Relaxed structures: I4/mmm Na4OI2(001) on P42/nmc HfO2(001)

5 cells of Na4OI2(001) on 8 of HfO2(001), with [120] along [110]; the film is strained by −2.0% and −2.0% in the plane and +1.5% along its normal. The learned potential PET-MAD placed the film on the substrate, for up to three pairs of terminations. DFT then relaxed up to 6 Å on each side of the interface, with the rest of the substrate held and the rest of the film rigid, and the same atoms of each slab alone.

The interface (56 Hf, 30 I, 60 Na and 127 O atoms), relaxed in r2SCAN+rVV10:
273
Lattice="7.1284 7.1284 0 -7.1284 7.1284 0 0 0 56" pbc="T T F"
O -1.809 3.572 7.471
O 1.755 3.572 7.471
O -5.373 7.136 7.471
O -1.809 7.136 7.471
O 1.755 7.136 7.471
O 5.319 7.136 7.471
O -1.809 10.7 7.471
O 1.755 10.7 7.471
Hf 1.76 1.789 8.415
Hf -1.805 5.354 8.415
Hf 1.76 5.354 8.415
Hf 5.324 5.354 8.415
Hf -1.805 8.918 8.415
Hf 1.76 8.918 8.415
Hf 5.324 8.918 8.415
Hf 1.76 12.482 8.415
O -0.021 1.791 9.349
O -3.586 5.355 9.349
O -0.022 5.355 9.349
O 3.543 5.355 9.349
O -3.586 8.92 9.349
O -0.021 8.92 9.349
O 3.543 8.92 9.349
O -0.021 12.484 9.349
O -1.803 3.571 10.08
O 1.761 3.571 10.08
O -5.367 7.135 10.08
O -1.803 7.135 10.08
O 1.761 7.135 10.08
O 5.325 7.135 10.08
O -1.803 10.699 10.08
O 1.761 10.699 10.08
Hf -0.024 3.565 11.053
Hf 3.541 3.565 11.053
Hf -3.588 7.129 11.053
Hf -0.024 7.129 11.053
Hf 3.541 7.129 11.053
Hf 7.105 7.129 11.053
Hf -0.024 10.693 11.053
Hf 3.541 10.693 11.053
O -0.004 1.783 12.052
O -3.569 5.347 12.052
O -0.004 5.347 12.052
O 3.56 5.347 12.052
O -3.569 8.911 12.052
O -0.004 8.911 12.052
O 3.56 8.911 12.052
O -0.004 12.476 12.052
O -1.78 3.565 12.65
O 1.784 3.564 12.65
O -5.345 7.129 12.65
O -1.78 7.129 12.65
O 1.784 7.129 12.65
O 5.348 7.129 12.65
O -1.78 10.693 12.65
O 1.784 10.693 12.65
Hf -1.782 1.782 13.663
Hf 1.782 1.782 13.663
Hf -5.346 5.346 13.663
Hf -1.782 5.346 13.663
Hf 1.782 5.346 13.663
Hf 5.346 5.346 13.663
Hf -1.782 8.911 13.663
Hf 1.782 8.911 13.663
O 0 1.782 14.701
O -3.564 5.346 14.701
O 0 5.346 14.701
O 3.564 5.346 14.701
O -3.564 8.911 14.701
O 0 8.911 14.701
O 3.564 8.911 14.701
O 0 12.475 14.701
O -1.782 3.564 15.201
O 1.782 3.564 15.201
O -5.346 7.129 15.201
O -1.782 7.128 15.201
O 1.782 7.129 15.201
O 5.346 7.128 15.201
O -1.782 10.693 15.201
O 1.782 10.693 15.201
Hf 0 0 16.239
Hf -3.564 3.564 16.239
Hf 0 3.564 16.239
Hf 3.564 3.564 16.239
Hf -3.564 7.129 16.239
Hf 0 7.128 16.239
Hf 3.564 7.128 16.239
Hf 0 10.693 16.239
O 0 1.782 17.278
O -3.564 5.346 17.278
O 0 5.346 17.278
O 3.564 5.346 17.278
O -3.564 8.911 17.278
O 0 8.911 17.278
O 3.564 8.911 17.278
O 0 12.475 17.278
O -1.782 3.564 17.777
O 1.782 3.564 17.777
O -5.346 7.129 17.777
O -1.782 7.128 17.777
O 1.782 7.129 17.777
O 5.346 7.128 17.777
O -1.782 10.693 17.777
O 1.782 10.693 17.777
Hf -1.782 1.782 18.816
Hf 1.782 1.782 18.816
Hf -5.346 5.346 18.816
Hf -1.782 5.346 18.816
Hf 1.782 5.346 18.816
Hf 5.346 5.346 18.816
Hf -1.782 8.911 18.816
Hf 1.782 8.911 18.816
O 0.004 1.812 19.834
O -3.566 5.311 19.84
O -0.005 5.351 19.842
O 3.576 5.385 19.826
O -0.012 8.877 19.819
O 3.562 8.887 19.836
O -3.571 8.957 19.812
O 0.015 12.467 19.822
O -1.805 3.532 20.442
O 1.78 3.617 20.4
O -1.834 7.106 20.429
O 1.764 7.107 20.414
O -5.353 7.164 20.422
O 5.363 7.158 20.401
O 1.748 10.639 20.433
O -1.793 10.717 20.396
Hf 0.014 0.072 21.422
Hf 0.02 3.592 21.399
Hf 3.575 3.574 21.399
Hf -0.01 7.057 21.392
Hf 3.585 7.148 21.377
Hf -0.022 10.693 21.429
Hf 3.548 10.69 21.427
Hf -3.579 7.086 21.452
O -4.066 5.318 22.331
O -0.251 8.844 22.331
O -3.62 8.91 22.324
O -0.245 12.535 22.334
O -0.077 1.848 22.385
O -0.496 5.3 22.367
O 3.33 5.377 22.364
O 3.288 8.9 22.392
O 1.582 3.585 23.123
O 1.377 7.015 23.127
O 5.096 7.235 23.095
O -1.984 10.711 23.102
O -5.603 7.223 23.239
O 1.331 10.675 23.214
O -2.259 3.565 23.259
O -2.223 7.026 23.286
Hf 5.393 5.406 23.953
Hf 1.14 8.843 24.016
Hf -2.321 8.918 24.032
Hf 1.731 12.488 24.049
Hf 1.901 5.328 24.09
Hf 1.191 1.847 24.168
Hf -1.762 5.295 24.203
Hf 4.646 8.904 24.162
O -0.63 1.904 24.976
O 0.086 5.133 24.986
O -3.702 5.207 25.05
O 3.679 5.469 24.965
O 2.85 8.683 25.018
O -0.55 8.815 25.006
O -4.02 9.146 24.997
O -0.078 12.618 24.993
I -1.579 6.558 27.512
I -5.824 7.849 27.522
Na -0.098 3.673 27.827
Na -4.308 5.04 27.761
I 4.296 9.35 27.765
Na -3.048 9.37 27.816
I -0.077 10.739 27.792
I 2.662 5.067 27.888
Na 5.621 6.422 27.869
Na 1.364 7.953 27.878
Na -0.8 1.494 30.121
O -0.104 3.641 30.129
Na -2.233 4.35 30.129
O -4.356 5.07 30.1
O 5.616 6.482 30.137
Na -3.663 7.197 30.087
O 1.326 7.922 30.141
Na -0.816 8.646 30.107
O -2.97 9.328 30.115
Na 2.041 10.066 30.135
Na -2.233 11.466 30.148
Na 0.626 12.882 30.106
Na 2.029 2.929 30.153
Na 0.608 5.783 30.156
Na 3.472 7.201 30.161
Na -0.098 3.637 32.405
Na -4.375 5.063 32.405
Na 5.605 6.489 32.405
Na 1.328 7.914 32.405
Na -2.949 9.34 32.405
I 2.754 5.063 32.582
I -1.523 6.489 32.582
I -5.8 7.914 32.582
I 4.18 9.34 32.582
I -0.097 10.766 32.582
I -0.098 3.639 35.661
I -4.375 5.064 35.661
I 5.605 6.49 35.661
I 1.328 7.916 35.661
I -2.949 9.341 35.661
Na 2.754 5.064 35.839
Na -1.523 6.489 35.839
Na -5.8 7.915 35.839
Na 4.18 9.341 35.839
Na -0.097 10.767 35.839
Na -0.81 1.497 38.118
Na 2.038 2.926 38.118
Na -2.239 4.352 38.118
O 2.754 5.063 38.118
Na 0.616 5.774 38.118
O -1.523 6.489 38.118
Na -3.662 7.2 38.118
Na 3.464 7.203 38.118
O -5.8 7.914 38.118
Na -0.813 8.629 38.118
O 4.18 9.34 38.118
Na 2.041 10.051 38.118
O -0.097 10.766 38.118
Na -2.236 11.477 38.118
Na 0.612 12.906 38.118
Na 2.754 5.063 40.398
Na -1.523 6.489 40.398
Na -5.8 7.914 40.398
Na 4.179 9.34 40.398
Na -0.098 10.766 40.398
I -0.097 3.637 40.576
I -4.374 5.063 40.576
I 5.606 6.489 40.576
I 1.329 7.914 40.576
I -2.949 9.34 40.576
I 2.754 5.064 43.655
I -1.523 6.49 43.655
I -5.8 7.916 43.655
I 4.179 9.341 43.655
I -0.098 10.767 43.655
Na -0.097 3.638 43.832
Na -4.374 5.064 43.832
Na 5.606 6.489 43.832
Na 1.329 7.915 43.832
Na -2.948 9.341 43.832
Na -0.804 1.504 46.104
Na 2.04 2.918 46.1
O -0.092 3.64 46.094
Na -2.237 4.343 46.1
O -4.37 5.066 46.094
Na 0.622 5.781 46.104
O 5.61 6.492 46.094
Na -3.655 7.207 46.104
Na 3.466 7.195 46.1
O 1.333 7.918 46.094
Na -0.811 8.62 46.1
O -2.944 9.343 46.094
Na 2.048 10.058 46.104
Na -2.229 11.484 46.104
Na 0.615 12.897 46.1
Na -0.097 3.635 48.349
Na -4.374 5.061 48.349
Na 5.606 6.487 48.349
Na 1.329 7.913 48.349
Na -2.948 9.338 48.349
I 2.751 5.063 48.568
I -1.526 6.489 48.568
I -5.803 7.915 48.568
I 4.177 9.34 48.568
I -0.1 10.766 48.568

The strained slab of I4/mmm Na4OI2(001) alone (30 I, 60 Na and 15 O atoms), relaxed in r2SCAN+rVV10:
105
Lattice="7.1284 7.1284 0 -7.1284 7.1284 0 0 0 34.56" pbc="T T F"
I 2.764 5.071 6.832
I -1.513 6.497 6.832
I -5.79 7.922 6.832
I 4.19 9.348 6.832
I -0.087 10.774 6.832
Na -0.086 3.645 7.056
Na -4.363 5.071 7.056
Na 5.617 6.496 7.056
Na 1.34 7.922 7.056
Na -2.937 9.348 7.056
Na -0.801 1.509 9.301
Na 2.053 2.931 9.3
O -0.085 3.647 9.306
Na -2.224 4.357 9.3
O -4.362 5.072 9.306
Na 0.625 5.786 9.301
O 5.617 6.498 9.306
Na -3.652 7.212 9.301
Na 3.479 7.208 9.3
O 1.341 7.924 9.306
Na -0.798 8.634 9.3
O -2.937 9.349 9.306
Na 2.05 10.063 9.301
Na -2.227 11.489 9.301
Na 0.627 12.911 9.3
Na -0.086 3.646 11.565
Na -4.363 5.071 11.565
Na 5.617 6.497 11.565
Na 1.34 7.923 11.565
Na -2.937 9.348 11.565
I 2.766 5.071 11.742
I -1.511 6.497 11.742
I -5.788 7.923 11.742
I 4.192 9.348 11.742
I -0.085 10.774 11.742
I -0.086 3.647 14.821
I -4.363 5.073 14.821
I 5.617 6.498 14.821
I 1.34 7.924 14.821
I -2.937 9.35 14.821
Na 2.766 5.072 14.999
Na -1.511 6.498 14.999
Na -5.788 7.924 14.999
Na 4.192 9.349 14.999
Na -0.085 10.775 14.999
Na -0.798 1.505 17.278
Na 2.05 2.934 17.278
Na -2.227 4.36 17.278
O 2.766 5.071 17.279
Na 0.627 5.782 17.278
O -1.511 6.497 17.279
Na -3.65 7.208 17.278
Na 3.476 7.211 17.278
O -5.788 7.923 17.279
Na -0.801 8.637 17.278
O 4.192 9.348 17.279
Na 2.053 10.06 17.278
O -0.085 10.774 17.279
Na -2.224 11.485 17.278
Na 0.624 12.914 17.278
Na 2.766 5.071 19.558
Na -1.511 6.497 19.558
Na -5.788 7.923 19.558
Na 4.191 9.348 19.558
Na -0.086 10.774 19.558
I -0.085 3.646 19.736
I -4.362 5.071 19.736
I 5.617 6.497 19.736
I 1.34 7.923 19.736
I -2.937 9.349 19.736
I 2.766 5.073 22.815
I -1.511 6.498 22.815
I -5.788 7.924 22.815
I 4.191 9.35 22.815
I -0.086 10.775 22.815
Na -0.085 3.647 22.992
Na -4.362 5.072 22.992
Na 5.617 6.498 22.992
Na 1.34 7.924 22.992
Na -2.937 9.349 22.992
Na -0.792 1.512 25.264
Na 2.052 2.926 25.26
O -0.081 3.649 25.254
Na -2.225 4.352 25.26
O -4.358 5.075 25.254
Na 0.634 5.789 25.264
O 5.622 6.5 25.254
Na -3.643 7.215 25.264
Na 3.478 7.203 25.26
O 1.345 7.926 25.254
Na -0.799 8.629 25.26
O -2.932 9.352 25.254
Na 2.06 10.066 25.264
Na -2.218 11.492 25.264
Na 0.627 12.906 25.26
Na -0.085 3.644 27.509
Na -4.362 5.07 27.509
Na 5.618 6.495 27.509
Na 1.341 7.921 27.509
Na -2.936 9.347 27.509
I 2.763 5.072 27.728
I -1.514 6.497 27.728
I -5.791 7.923 27.728
I 4.189 9.349 27.728
I -0.088 10.775 27.728
